Relaxed structures: amorphous SiO2/HfO2 with an oxide layer of 50% Po and 50% Ra

Each slab has the added oxide between SiO2 below and HfO2 above. Learned potentials melted, quenched and relaxed it. DFT then relaxed only its middle, for up to 12 steps.

A slab (Hf24O108Po4Ra4Si24), relaxed in r2SCAN:
164
Lattice="10.5 0 0 0 10.5 0 0 0 30" pbc="T T F"
O 10.209 9.089 5.409
O 7.659 10.104 5.399
O 9.969 1.146 5.496
O 5.818 1.536 5.513
O 5.078 9.391 5.473
O 4.571 6.675 5.59
O 2.568 8.235 5.609
O 1.618 2.688 5.759
Si 9.177 10.267 5.929
Si 6.171 0 5.975
O 4.926 4.071 5.96
O 2.42 5.132 6
O 7.561 3.459 6.148
Si 4.148 8.184 6.063
Si 1.2 8.951 6.123
O 1.77 10.483 6.135
Si 0.911 1.338 6.265
Si 6.017 2.934 6.353
Si 4.015 5.354 6.378
Si 1.333 4.062 6.594
O 10.188 4.301 6.6
Si 8.727 3.839 7.238
O 0.701 8.116 7.427
O 6.209 0.022 7.605
O 9.097 10.41 7.569
O 4.386 8.223 7.686
O 0.667 1.459 7.865
O 5.759 2.565 7.924
O 4.184 5.686 7.987
O 1.819 3.884 8.115
O 8.077 5.046 8.099
O 8.884 2.545 8.211
Si 9.695 1.157 8.455
Si 5.887 1.155 8.714
Si 4.749 7.035 8.746
O 6.361 6.863 8.956
Si 0.97 7.788 8.962
O 1.307 6.222 9.216
O 4.354 0.952 9.299
O 2.257 8.742 9.297
Si 7.332 5.638 9.415
Si 1.535 4.63 9.526
O 9.786 0.723 9.99
O 6.895 1.11 9.963
O 10.338 8.288 9.985
O 6.349 4.534 10.115
O 0.195 4.042 10.229
O 4.187 7.367 10.25
O 1.825 0.81 10.456
O 2.761 4.333 10.509
O 8.412 6.154 10.52
Si 3.442 0.873 10.62
Si 3.101 8.505 10.648
O 8.52 2.859 11.025
Si 0.378 0.765 11.181
O 3.788 9.858 11.232
Si 7.443 1.682 11.403
Si 9.92 3.462 11.529
Si 0.316 8.323 11.536
O 3.692 2.098 11.632
Si 6.117 4.221 11.689
O 1.954 7.985 11.706
Si 3.24 3.665 11.94
O 0.179 2.103 12.092
O 6.311 2.658 12.078
O 0.205 9.875 12.05
O 4.622 4.544 12.222
Si 8.673 6.102 12.154
O 10.159 7.076 12.276
O 7.899 0.523 12.394
O 7.1 5.23 12.512
O 9.584 4.699 12.558
O 2.222 3.837 13.114
O 8.023 7.347 13.092
Po 6.102 7.263 13.769
Ra 1.761 6.226 14.016
Po 2.845 10.221 14.155
O 3.444 8.345 14.453
O 6.449 9.129 14.474
Po 8.131 10.322 14.524
O 7.428 1.588 15.059
Po 7.078 3.765 15.097
O 1.048 10.456 15.106
O 4.137 0.768 15.184
O 6.537 6.108 15.309
O 0.395 7.428 15.806
O 5.483 3.303 16.133
O 8.393 3.865 16.542
O 8.997 9.954 16.624
Ra 0.414 2.675 16.659
Hf 0.44 9.125 16.664
Hf 5.203 1.386 16.793
O 6.367 10.329 16.941
O 2.22 9.516 17.41
Ra 8.471 6.63 17.553
O 3.615 1.471 17.896
O 2.195 4.219 17.891
Ra 2.775 6.871 18.169
Hf 7.731 10.432 18.397
O 0.12 8.3 18.496
O 9.109 1.549 18.582
O 6.499 1.739 18.599
O 9.838 4.508 18.621
O 6.981 4.865 18.782
O 1.229 1.537 18.942
O 7.174 8.569 18.86
Hf 8.213 3.324 19.103
Hf 2.706 10.409 19.149
Hf 2.788 2.997 19.27
O 4.118 9.121 19.462
O 4.748 6.63 19.663
O 4.539 3.615 19.944
O 9.254 10.066 20.215
Hf 5.815 5.153 20.34
Hf 5.784 8.374 20.276
O 3.647 1.249 20.358
Hf 10.351 1.248 20.375
Hf 5.538 1.69 20.446
Hf 0.111 5.014 20.439
O 9.36 6.603 20.391
Hf 10.351 8.286 20.458
O 9.494 3.135 20.692
O 1.402 6.717 20.72
O 1.362 10.118 20.742
O 6.506 10.384 20.711
O 1.637 3.519 20.829
O 6.909 3.221 20.864
O 6.847 6.782 21.004
O 0.329 1.512 22.512
O 5.58 1.514 22.516
O 0.334 5.015 22.515
O 5.583 5.013 22.515
O 0.332 8.517 22.515
O 5.582 8.516 22.517
O 2.857 1.514 22.714
O 8.108 1.513 22.712
O 2.861 5.012 22.713
O 8.111 5.014 22.71
O 2.86 8.514 22.713
O 8.109 8.514 22.719
Hf 1.747 3.264 22.999
Hf 6.996 3.263 22.998
Hf 1.749 6.763 22.998
Hf 6.998 6.763 23
Hf 1.747 10.263 22.998
Hf 6.997 10.264 23.001
Hf 4.332 1.513 24.103
Hf 9.584 1.512 24.099
Hf 4.335 5.012 24.102
Hf 9.583 5.012 24.1
Hf 4.334 8.514 24.102
Hf 9.587 8.512 24.103
O 0.379 3.263 24.47
O 3.188 3.264 24.527
O 5.63 3.262 24.472
O 8.438 3.264 24.523
O 0.381 6.765 24.471
O 3.19 6.764 24.524
O 5.631 6.762 24.473
O 8.44 6.761 24.526
O 0.382 10.264 24.472
O 3.189 10.264 24.525
O 5.63 10.265 24.474
O 8.441 10.265 24.527

A slab (Hf24O108Po4Ra4Si24), relaxed in r2SCAN:
164
Lattice="10.5 0 0 0 10.5 0 0 0 30" pbc="T T F"
O 7.376 3.233 5.043
O 6.539 0.26 5.452
Si 7.037 1.801 5.829
O 9.09 5.178 5.944
O 6.461 5.6 5.998
Si 7.638 4.477 6.084
O 8.537 1.467 6.356
O 10.352 9.984 6.413
O 4.227 7.091 6.457
O 6.605 8.215 6.516
O 0.634 2.072 6.637
O 5.668 2.308 6.568
O 10.481 7.232 6.672
Si 6.073 9.755 6.668
Si 5.798 6.813 6.827
O 4.453 9.65 6.805
Si 9.944 0.983 6.943
O 2.06 8.692 6.939
O 3.15 3.108 7.034
O 0.946 4.693 7.045
Si 10.15 5.696 7.069
Si 0.469 8.68 7.189
Si 3.575 8.362 7.275
Si 1.544 3.213 7.375
O 7.687 3.846 7.582
Si 4.573 2.698 7.694
O 6.627 10.364 8.084
O 5.784 6.479 8.434
O 9.738 0.863 8.543
O 5.279 3.87 8.609
O 9.519 5.755 8.562
O 4.537 1.378 8.65
O 0.088 8.867 8.771
O 3.736 7.984 8.864
O 1.504 2.949 8.962
Si 6.876 3.673 8.967
Si 5.978 0.838 9.216
O 6.999 2.109 9.399
Si 4.967 7.234 9.581
Si 10.434 10.293 9.592
O 6.158 8.221 10.032
O 1.451 0.141 10.086
O 1.136 5.284 10.134
Si 10.093 5.742 10.081
O 6.947 4.612 10.302
Si 1.671 3.727 10.372
O 6.014 0.166 10.71
O 9.665 7.162 10.782
O 9.323 4.587 10.9
O 9.539 10.184 10.934
O 4.315 6.678 10.963
O 3.114 3.775 11.054
Si 6.215 9.182 11.294
O 0.712 2.847 11.358
O 2.659 8.75 11.493
Si 2.224 10.335 11.479
Si 7.899 4.72 11.608
O 3.409 0.845 11.785
Si 8.731 7.561 12.034
O 7.621 8.799 12.028
Si 3.775 7.758 12.074
O 7.828 6.209 12.356
O 5.084 8.747 12.391
O 7.599 3.586 12.71
Po 3.829 2.705 12.809
O 1.2 10.432 12.771
Si 0.579 3.262 12.915
Po 9.766 10.326 13.056
O 0.239 4.744 13.24
O 9.643 8.135 13.266
O 3.38 7.017 13.435
O 9.797 2.275 13.481
O 1.944 2.68 13.655
Si 8.322 2.908 14.032
O 4.232 4.538 13.985
O 7.44 1.595 14.467
O 4.401 1.591 14.56
Si 3.546 5.846 14.616
Po 6.273 7.493 14.644
O 8.546 3.914 15.224
O 0.014 10.466 15.191
Ra 10.219 6.123 15.278
O 6.165 9.362 15.416
Hf 5.865 0.847 15.484
O 2.301 5.733 15.573
O 4.754 6.542 15.609
O 7.563 6.924 15.976
Po 0.755 1.649 16.081
Ra 6.568 4.23 16.98
Ra 8.697 9.398 17.039
O 2.297 1.035 17.169
O 6.005 1.52 17.287
O 9.818 1.572 17.442
O 10.255 7.471 17.756
Ra 2.611 6.684 18.136
O 4.883 5.234 19.001
O 4.723 7.971 19.05
O 7.836 2.663 19.127
O 0.49 5.268 19.086
O 7.805 5.398 19.127
O 4.383 0.091 19.176
O 7.884 0.166 19.24
Hf 2.582 1.146 19.21
O 7.754 7.955 19.155
O 0.719 10.474 19.185
Hf 9.483 6.639 19.342
Hf 6.069 1.409 19.46
Hf 9.624 1.488 19.549
O 3.998 2.595 19.48
O 1.124 2.52 19.626
Hf 6.154 6.785 19.665
O 2.497 8.225 20.51
Hf 4.452 4.166 20.646
Hf 4.338 9.195 20.641
Hf 7.838 4.016 20.706
Hf 0.728 4.191 20.704
O 9.755 8.157 20.683
Hf 0.899 9.335 20.802
Hf 7.857 9.307 20.754
O 6.096 2.895 20.882
O 9.548 2.926 20.967
O 6.127 0.16 21.126
O 2.577 0.252 21.146
O 2.609 4.974 21.079
O 9.56 0.189 21.216
O 6.127 5.425 21.236
O 9.529 5.445 21.204
O 6.124 8.139 21.165
O 0.847 4.249 22.858
O 4.341 4.25 22.857
O 7.843 4.254 22.852
O 0.841 9.5 22.855
O 4.349 9.501 22.853
O 7.84 9.502 22.855
O 4.346 1.525 23.048
O 7.844 1.53 23.039
O 0.846 6.775 23.05
O 4.344 6.777 23.046
O 7.843 6.778 23.047
O 0.842 1.525 23.055
Hf 2.593 0.412 23.338
Hf 6.096 0.41 23.337
Hf 9.591 0.412 23.338
Hf 2.594 5.66 23.342
Hf 6.092 5.662 23.337
Hf 9.593 5.663 23.338
Hf 0.843 2.998 24.442
Hf 4.345 2.995 24.439
Hf 7.843 2.996 24.434
Hf 0.844 8.246 24.438
Hf 4.345 8.246 24.437
Hf 7.843 8.247 24.439
O 2.593 4.288 24.816
O 6.092 4.287 24.808
O 9.592 4.29 24.809
O 2.594 9.539 24.806
O 6.093 9.539 24.813
O 9.588 9.54 24.81
O 2.595 1.847 24.865
O 6.098 1.845 24.862
O 9.589 1.848 24.865
O 2.595 7.098 24.866
O 6.092 7.096 24.864
O 9.593 7.098 24.864

A slab (Hf24O108Po4Ra4Si24), relaxed in r2SCAN:
164
Lattice="10.5 0 0 0 10.5 0 0 0 30" pbc="T T F"
O 6.931 1.698 5.252
O 6.355 4.455 5.482
O 7.755 9.486 5.476
O 8.863 3.273 5.601
O 6.727 7.056 5.752
O 9.401 7.14 5.839
Si 7.271 3.165 5.896
Si 6.895 0.259 6.054
O 0.881 2.665 6.089
Si 8.002 7.991 6.138
O 5.298 10.439 6.056
O 4.234 6.1 6.166
Si 5.842 5.8 6.297
O 1.516 6.285 6.305
O 3.029 1.208 6.674
Si 10.006 3.238 6.739
O 3.01 3.944 6.697
Si 10.464 6.344 6.845
Si 2.876 5.554 6.89
Si 2.219 2.569 7.008
O 10.113 4.796 7.184
Si 4.367 0.51 7.26
O 7.133 3.147 7.509
O 7.339 0.576 7.613
O 8.03 8.326 7.723
O 6.109 5.636 7.884
O 9.803 2.257 8.057
O 5.075 1.674 8.162
O 4.183 9.731 8.222
O 10.271 7.116 8.269
Si 6.678 1.872 8.38
O 2.779 5.827 8.49
O 1.797 2.549 8.588
Si 8.895 7.682 8.928
Si 0.437 1.849 9.165
O 0.404 0.223 9.307
Si 6.55 5.834 9.422
O 8 6.528 9.559
O 7.251 2.106 9.849
Si 3.844 9.512 9.814
O 9.127 4.253 9.932
Si 2.561 6.512 9.941
O 2.962 8.11 9.958
O 5.515 6.828 10.121
O 9.382 8.655 10.084
O 6.589 4.506 10.368
O 3.276 0.369 10.511
Si 7.836 3.476 10.501
O 0.99 6.432 10.475
O 5.249 9.285 10.595
Si 10.158 9.953 10.55
O 0.214 2.347 10.736
O 3.348 5.479 10.903
O 8.996 0.445 11.128
Si 5.675 7.922 11.298
Po 10.417 5.057 11.508
O 3.516 2.872 11.572
Si 9.583 1.768 11.825
O 0.674 9.71 11.785
Si 3.66 1.252 11.898
O 7.171 8.02 11.909
O 8.432 2.922 11.985
Si 3.212 4.371 12.087
O 4.708 7.499 12.54
O 4.98 0.85 12.645
O 9.162 6.357 12.554
O 1.697 4.535 12.683
O 2.405 0.907 12.906
Si 1.039 0.109 13.122
Si 7.797 7.065 13.07
O 10.336 1.314 13.185
O 4.28 4.884 13.217
O 6.626 5.971 13.465
Si 5.017 6.28 13.629
O 8.047 7.927 14.414
O 1.051 9.707 14.42
Po 1.955 6.723 14.713
Ra 4.899 10.056 14.871
O 4.434 6.881 14.99
O 0.131 6.235 15.39
Po 9.036 0.104 15.563
Po 6.746 3.515 15.616
O 2.49 5.189 15.83
O 8.335 2.089 15.868
Hf 8.949 7.069 16.003
O 5.351 2.03 16.132
O 8.309 5.085 16.189
O 2.423 8.017 16.169
O 0.145 0.868 16.444
O 3.039 0.519 16.548
O 5.718 5.131 16.484
O 9.937 8.822 16.47
Hf 1.466 9.761 16.675
O 7.609 10.296 17.006
Ra 0.035 3.566 17.105
Hf 3.894 5.87 17.209
Hf 3.858 2.026 17.65
O 7.033 3.357 17.707
O 8.016 7.176 17.719
O 3.682 4.021 17.901
Hf 7.097 5.442 18.08
Hf 7.326 1.403 18.185
O 5.406 6.682 18.437
O 1.477 9.254 18.55
O 9.196 1.874 18.689
O 2.695 6.61 18.702
O 5.283 1.22 18.802
O 2.241 1.925 18.863
O 9.011 5.066 19.295
Ra 9.193 8.656 19.569
Hf 2.333 8.126 19.988
O 7.449 0.607 20.108
O 6.488 5.138 20.057
O 5.87 9.04 20.054
Hf 5.722 7.131 20.402
Ra 2.573 4.549 20.493
O 3.383 9.949 20.475
O 0.227 0.107 20.573
Hf 5.328 0.341 20.649
Hf 2.037 0.969 20.593
Hf 9.32 1.558 20.627
Hf 8.219 4.995 21.017
O 0.786 7.561 21.001
O 3.897 7.272 21.136
O 3.926 1.978 21.161
O 0.561 2.575 21.15
O 7.854 2.974 21.174
O 7.619 7.129 21.184
O 2.261 0.911 22.791
O 5.763 0.912 22.79
O 9.259 0.906 22.788
O 2.255 6.16 22.789
O 5.761 6.163 22.786
O 9.264 6.156 22.786
O 2.261 3.437 22.979
O 5.761 3.438 22.977
O 9.261 3.432 22.983
O 2.261 8.687 22.98
O 5.76 8.689 22.978
O 9.262 8.683 22.979
Hf 0.511 2.318 23.271
Hf 4.011 2.321 23.272
Hf 7.509 2.319 23.273
Hf 0.51 7.567 23.273
Hf 4.009 7.572 23.269
Hf 7.51 7.57 23.267
Hf 2.26 4.904 24.37
Hf 5.761 4.905 24.368
Hf 9.261 4.903 24.371
Hf 2.261 10.154 24.372
Hf 5.762 10.155 24.371
Hf 9.261 10.152 24.371
O 0.508 0.944 24.743
O 4.011 0.946 24.742
O 7.511 0.946 24.747
O 0.508 6.194 24.747
O 4.009 6.196 24.739
O 7.51 6.197 24.739
O 0.512 3.753 24.797
O 4.011 3.755 24.797
O 7.508 3.756 24.797
O 0.511 9.003 24.799
O 4.012 9.004 24.799
O 7.51 9.004 24.794

A slab (Hf24O108Po4Ra4Si24), relaxed in r2SCAN:
164
Lattice="10.5 0 0 0 10.5 0 0 0 30" pbc="T T F"
O 0.493 5.216 5.176
O 2.573 7.153 5.364
O 10.473 7.84 5.619
O 10.097 2.412 5.779
Si 1.056 6.641 5.801
O 5.292 7.533 5.883
O 3.752 9.564 5.916
O 7.954 8.522 6.029
Si 0.107 3.94 6.168
O 7.368 5.939 6.244
Si 3.743 7.962 6.216
O 5.491 1.182 6.382
Si 6.806 7.455 6.499
O 10.063 10.273 6.506
Si 9.496 8.738 6.571
O 2.925 1.389 6.655
Si 4.159 0.345 6.808
O 8.011 1.134 6.916
Si 9.605 1.288 6.888
O 1.523 3.655 6.872
O 6.892 3.44 7.036
O 9.396 4.462 7.106
Si 6.64 1.864 7.313
Si 7.82 4.749 7.269
O 1.114 6.364 7.393
Si 2.595 2.684 7.545
O 3.295 7.754 7.78
O 3.906 3.559 7.865
O 6.683 7.696 8.111
O 9.544 8.254 8.132
O 5.128 5.672 8.333
O 4.412 10.347 8.344
O 10.08 1.79 8.382
Si 2.109 6.927 8.525
O 7.615 5.301 8.787
O 6.284 1.548 8.879
O 2.072 2.208 8.982
Si 4.027 4.717 8.986
Si 6.416 6.373 8.995
O 2.699 5.602 9.293
O 1.056 -0.001 9.642
Si 5.247 0.433 9.596
Si 0.722 1.574 9.558
O 1.598 7.884 9.668
Si 9.189 8.147 9.743
O 7.916 9.087 9.986
O 5.442 9.435 10.197
O 8.888 6.657 10.335
O 4.672 4.27 10.401
O 6.075 7.076 10.418
Si 1.223 9.2 10.566
O 4.532 1.262 10.795
Si 6.677 8.633 10.927
O 10.188 8.79 10.904
O 0.493 2.22 11.034
O 6.998 4.979 11.715
O 2.29 9.299 11.74
Si 5.41 4.545 11.848
Si 8.169 6.166 11.767
Po 3.491 7.295 11.765
O 6.685 9.907 12.098
O 7.492 7.643 12.222
Si 4.297 1.762 12.313
O 2.719 2.026 12.552
Si 1.125 2.474 12.554
O 5.214 3.092 12.6
O 4.577 5.689 12.636
O 1.834 6.781 12.625
O 9.303 5.786 12.789
O 1.002 3.946 13.161
O 4.59 8.482 13.152
Si 5.646 9.716 13.331
O 4.779 0.617 13.441
Po 8.732 9.296 13.438
O 0.311 1.411 13.505
Hf 0.473 5.736 13.964
O 9.956 8.052 14.384
O 6.737 9.276 14.489
Ra 2.246 9.196 14.698
O 8.989 0.175 14.939
Si 10.236 1.265 15.062
O 1.976 6.441 15.176
O 9.468 2.589 15.588
O 10.031 5.282 15.633
Po 6.068 7.084 15.839
O 0.851 0.599 15.973
O 4.36 8.038 16.111
O 4.933 5.519 16.533
Hf 2.991 6.426 16.851
Ra 4.423 2.959 16.951
Po 9.726 3.921 17.141
Ra 9.748 8.992 17.11
O 7.066 8.034 17.293
O 2.383 4.557 17.393
O 1.896 8.093 17.404
O 7.926 4.856 17.49
O 8.722 2.335 18.792
O 3.098 6.401 19.015
O 5.937 10.339 18.954
O 0.619 3.236 19.096
O 5.711 6.616 19.122
O 6.158 3.248 19.161
O 0.479 6.282 19.193
Hf 7.135 5.155 19.321
Hf 6.761 8.49 19.343
O 0.825 9.803 19.277
O 3.424 2.874 19.434
Hf 1.651 7.927 19.402
Hf 2.096 4.523 19.458
O 8.398 9.777 19.537
Hf 7.237 1.26 19.663
O 8.219 6.988 19.767
Ra 3.448 0.218 20.533
O 8.659 4.561 20.527
Hf 9.894 2.886 20.615
Hf 4.426 6.683 20.74
Hf 4.848 3.348 20.769
Hf 9.788 6.276 20.802
O 3.082 8.193 20.773
Hf 10.011 10.164 20.754
O 3.444 4.877 21.015
O 8.636 1.279 21.11
O 0.716 1.282 21.222
O 5.838 1.556 21.177
O 0.657 4.706 21.233
O 6 4.977 21.18
O 0.243 8.187 21.154
O 5.895 8.219 21.154
O 4.686 3.067 22.88
O 9.937 3.061 22.869
O 4.685 6.563 22.88
O 9.934 6.56 22.87
O 4.685 10.063 22.877
O 9.936 10.06 22.873
O 1.967 3.058 23.074
O 7.216 3.059 23.065
O 1.966 6.561 23.075
O 7.212 6.557 23.072
O 1.966 10.059 23.077
O 7.215 10.059 23.064
Hf 0.853 1.309 23.359
Hf 6.101 1.309 23.355
Hf 0.853 4.809 23.355
Hf 6.098 4.807 23.363
Hf 0.852 8.308 23.358
Hf 6.1 8.309 23.357
Hf 3.438 3.059 24.466
Hf 8.689 3.056 24.454
Hf 3.438 6.559 24.467
Hf 8.689 6.556 24.456
Hf 3.44 10.059 24.465
Hf 8.686 10.057 24.456
O 4.736 1.312 24.831
O 9.984 1.312 24.829
O 4.735 4.81 24.841
O 9.984 4.806 24.826
O 4.737 8.312 24.836
O 9.985 8.305 24.83
O 2.293 1.309 24.891
O 7.542 1.307 24.878
O 2.292 4.81 24.886
O 7.543 4.805 24.884
O 2.294 8.31 24.89
O 7.544 8.31 24.879

A slab (Hf24O108Po4Ra4Si24), relaxed in r2SCAN:
164
Lattice="10.5 0 0 0 10.5 0 0 0 30" pbc="T T F"
O 1.396 0.926 5.372
O 4.021 1.155 5.414
O 2.792 8.955 5.419
O 6.609 2.054 5.567
O 0.823 3.657 5.677
Si 2.76 0.124 5.832
O 9.337 1.757 5.819
O 4.731 3.863 5.942
O 4.261 6.503 5.869
Si 0.438 2.083 6.062
Si 5.057 2.26 6.1
Si 2.963 7.455 6.25
O 1.676 6.366 6.266
O 9.622 5.495 6.479
Si 7.914 2.068 6.572
Si 0.707 5.04 6.616
Si 5.08 5.308 6.667
O 6.716 5.609 6.68
Si 8.201 5.135 7.249
O 8.079 3.522 7.277
O 2.84 0.066 7.451
O 0.707 1.94 7.644
O 5.08 1.998 7.713
O 3.342 8.028 7.727
O 7.493 1.018 7.763
O 5.368 9.921 8.026
O 1.086 4.467 8.128
O 4.499 5.243 8.196
Si 3.788 9.513 8.22
Si 6.01 0.874 8.442
O 8.447 5.785 8.706
Si 0.792 3.009 8.847
Si 4.466 6.028 9.617
O 5.5 7.286 9.61
O 2.155 2.984 9.749
O 3.579 9.705 9.838
O 6.077 1.611 9.856
O 10.184 2.223 9.867
O 7.651 8.658 9.956
O 3.053 6.651 10.118
O 9.929 9.996 10.095
Si 8.913 5.947 10.23
O 9.85 7.283 10.311
Si 6.648 7.595 10.682
Si 9.133 8.708 10.654
Si 9.724 0.959 10.818
O 5.033 5.014 10.755
O 9.562 4.619 10.894
O 7.548 6.266 11.051
O 8.13 1.01 11.241
Si 2.407 2.711 11.311
Si 3.883 10.34 11.302
Si 6.53 1.303 11.367
O 1.378 5.338 11.448
O 2.959 1.201 11.457
O 5.452 0.125 11.649
Si 2.369 6.586 11.605
O 1.021 2.995 12.129
O 3.547 3.507 12.145
Si 0.231 4.436 12.074
O 6.215 8.147 12.137
O 1.497 7.767 12.216
O 10.386 0.73 12.273
Si 4.508 4.829 12.289
O 8.782 8.775 12.269
O 6.316 2.402 12.492
O 3.558 6.117 12.639
O 3.432 9.534 12.59
Si 7.403 8.49 13.228
Po 7.706 3.874 13.346
O 5.589 4.704 13.449
O 10.049 4.708 13.483
Hf 1.778 9.113 13.67
Hf 9.231 0.269 13.866
O 7.36 9.982 13.926
O 8.578 2.191 14.113
Po 3.76 1.67 14.196
O 7.48 7.389 14.343
O 10.416 9.24 14.369
O 2.066 0.583 14.497
O 2.789 3.234 15.002
O 7.68 4.565 15.212
O 2.723 8.386 15.176
Po 0.794 2.78 15.519
Ra 9.752 6.698 15.58
Ra 5.343 6.365 15.836
O 4.261 0.78 15.921
O 9.584 0.64 16.019
O 0.535 4.414 16.588
Hf 3.018 9.789 16.608
Ra 6.663 0.131 16.665
O 5.816 3.409 16.887
O 8.805 8.849 17.093
O 0.988 9.291 17.064
Si 9.985 9.969 17.084
O 4.536 8.753 17.189
O 1.398 2.009 17.266
Po 7.805 3.949 17.335
O 7.791 5.879 17.441
Hf 1.245 3.544 18.715
Hf 4.868 3.685 18.692
O 2.961 4.536 18.707
O 5.181 5.789 18.697
O 2.918 10.134 18.684
O 9.944 10.335 18.699
O 6.549 9.123 18.821
O 9.922 4.298 19.013
O 6.852 3.778 19.243
Hf 1.231 8.964 19.247
Hf 8.418 8.716 19.349
O 4.286 1.951 19.356
O 10.337 7.546 19.422
O 2.719 7.583 19.355
Hf 4.675 8.655 19.384
O 1.439 2.161 20.061
O 8.03 6.952 20.16
Hf 3.284 5.891 20.332
Hf 3.009 0.879 20.434
Hf 6.49 5.693 20.381
Hf 9.851 5.781 20.407
Ra 8.918 1.847 20.502
O 1.323 5.1 20.712
O 4.959 7.182 20.712
O 4.512 9.967 20.826
O 4.754 4.493 20.866
O 8.393 9.784 20.903
O 1.448 9.923 20.891
O 8.293 4.651 21.018
O 3.052 0.665 22.55
O 10.042 0.665 22.548
O 3.05 5.914 22.549
O 6.544 5.915 22.549
O 10.046 5.916 22.547
O 6.542 0.665 22.55
O 3.048 3.384 22.739
O 6.551 3.385 22.741
O 10.046 3.385 22.737
O 3.046 8.635 22.748
O 6.54 8.634 22.749
O 10.042 8.636 22.751
Hf 1.298 4.499 23.026
Hf 4.799 4.502 23.026
Hf 8.298 4.5 23.027
Hf 1.294 9.747 23.032
Hf 8.291 9.748 23.034
Hf 4.794 9.752 23.037
Hf 3.046 1.913 24.132
Hf 6.546 1.914 24.134
Hf 10.044 1.912 24.131
Hf 3.045 7.16 24.137
Hf 6.541 7.159 24.138
Hf 10.043 7.159 24.137
O 1.294 0.613 24.504
O 4.795 0.617 24.513
O 8.292 0.614 24.507
O 1.294 5.86 24.503
O 4.795 5.862 24.507
O 8.295 5.862 24.505
O 1.295 3.055 24.55
O 4.797 3.059 24.552
O 8.299 3.057 24.556
O 1.294 8.303 24.56
O 4.791 8.306 24.566
O 8.29 8.303 24.561

A slab (Hf24O108Po4Ra4Si24), relaxed in r2SCAN:
164
Lattice="10.5 0 0 0 10.5 0 0 0 30" pbc="T T F"
O 1.267 0.123 5.313
O 0.49 7.967 5.417
O 6.557 0.323 5.507
O 2.345 2.781 5.485
O 3.813 0.568 5.625
O 9.202 10.196 5.553
O 9.549 5.747 5.805
Si 2.338 1.19 5.942
O 5.148 8.707 5.914
Si 0.176 9.542 5.885
O 1.743 5.409 5.97
O 7.135 4.186 6.131
O 4.388 4.452 6.198
Si 0.481 6.482 6.203
O 7.004 6.656 6.226
Si 5.132 10.328 6.17
Si 2.765 4.144 6.34
Si 7.849 10.387 6.438
Si 8.097 5.47 6.506
Si 6.256 7.944 6.845
Si 5.749 4.013 7.021
O 7.51 8.94 7.109
O 1.971 1.234 7.526
O 0.181 9.492 7.499
O 5.652 2.505 7.575
O 7.8 0.941 7.699
O 5.297 0.058 7.796
O 0.517 6.892 7.777
O 2.685 3.723 7.91
O 8.501 5.274 8.082
O 5.387 7.601 8.175
Si 6.307 1.23 8.347
O 5.978 4.854 8.412
Si 0.326 8.301 8.567
Si 2.272 2.344 8.655
Si 7.379 5.034 9.261
O 1.739 8.372 9.443
O 0.863 2.42 9.485
O 3.496 1.839 9.562
O 9.692 8.621 9.646
Po 10.115 0.764 9.739
Si 5.686 7.358 9.778
O 6.13 1.45 9.917
O 7.084 6.541 9.897
O 4.432 6.422 10.27
O 8.004 4.168 10.386
Si 4.761 2.146 10.522
O 4.936 3.726 10.648
O 1.129 0.028 10.811
O 6.03 8.657 10.752
Si 1.851 9.058 10.905
Si 4.324 5.112 11.242
O 9.068 1.395 11.309
O 3.384 9.439 11.259
Ra 9.315 6.334 11.47
O 2.762 4.745 11.582
O 4.467 1.39 11.917
O 1.237 8.125 12.12
Si 6.53 8.915 12.319
Si 3.95 10.436 12.407
O 5.14 5.484 12.539
O 7.86 9.9 12.505
O 1.555 2.554 12.687
Si 8.874 0.68 12.794
Si 2.003 4.127 12.891
O 6.876 7.512 13.008
O 5.248 9.689 13.062
O 10.454 0.323 13.176
O 0.7 5.056 13.156
O 2.68 0.214 13.404
Si 1.332 1.147 13.531
O 8.103 4.653 13.604
O 8.315 1.674 13.931
Hf 6.408 5.711 14.007
Po 1.474 7.302 14.056
O 2.951 4.325 14.191
O 9.962 7.387 14.165
Po 9.474 3.615 14.645
O 5.578 3.8 14.678
O 1.114 1.649 15.04
Si 4.207 4.487 15.23
O 4.765 6.036 15.314
O 7.728 6.586 15.405
Si 9.314 6.774 15.596
O 1.542 8.555 15.61
O 10.069 5.351 15.817
Ra 6.225 1.735 16.095
O 8.62 3.178 16.448
O 3.69 3.745 16.582
O 9.579 7.785 16.827
O 3.094 0.68 17.093
Po 1.474 1.816 17.088
Ra 6.398 7.415 17.398
Hf 0.756 8.697 17.53
O 0.088 0.343 17.641
O 6.321 4.009 17.741
O 1.714 7.139 18.258
Hf 8.333 3.821 18.38
Hf 4.508 3.97 18.471
O 4.33 5.978 18.586
O 5.091 1.951 18.776
O 4.681 9.191 18.949
O 7.398 9.461 18.928
O 7.791 1.951 18.953
O 2.451 2.325 19.031
O 7.844 5.688 19.036
O 2.196 9.526 18.971
Hf 3.713 0.538 19.281
O 10.19 3.485 19.312
Hf 8.887 0.212 19.361
Hf 3.393 7.608 19.37
O 10.146 8.91 19.426
Ra 10.433 6.094 20.317
O 5.238 4.024 20.404
Hf 6.335 2.204 20.535
Hf 1.102 2.562 20.533
O 10.383 0.761 20.607
Hf 6.498 5.751 20.628
O 5.147 7.37 20.605
Hf 6.231 9.174 20.572
Hf 1.088 9.596 20.668
O 5.155 0.481 20.781
O 7.695 0.453 21.047
O 2.437 0.635 21.005
O 7.659 3.96 21.029
O 2.232 7.775 21.006
O 2.093 4.093 21.099
O 7.621 7.527 21.1
O 1.153 2.309 22.707
O 6.4 2.315 22.712
O 1.145 5.813 22.711
O 6.397 5.809 22.697
O 1.146 9.304 22.713
O 6.4 9.305 22.706
O 3.678 2.307 22.906
O 8.926 2.312 22.9
O 3.671 5.809 22.899
O 8.924 5.812 22.91
O 3.675 9.307 22.9
O 8.925 9.312 22.913
Hf 2.562 0.557 23.192
Hf 7.813 0.561 23.196
Hf 2.561 4.058 23.19
Hf 7.81 4.062 23.191
Hf 2.557 7.559 23.194
Hf 7.812 7.561 23.191
Hf 5.146 2.309 24.295
Hf 10.397 2.311 24.289
Hf 5.147 5.808 24.282
Hf 10.395 5.81 24.298
Hf 5.146 9.306 24.288
Hf 10.398 9.31 24.3
O 1.19 0.56 24.663
O 3.999 0.556 24.719
O 6.439 0.558 24.663
O 9.251 0.567 24.724
O 1.19 4.062 24.662
O 3.999 4.06 24.716
O 6.44 4.065 24.663
O 9.248 4.059 24.72
O 1.189 7.561 24.672
O 3.999 7.558 24.715
O 6.439 7.555 24.659
O 9.247 7.561 24.725
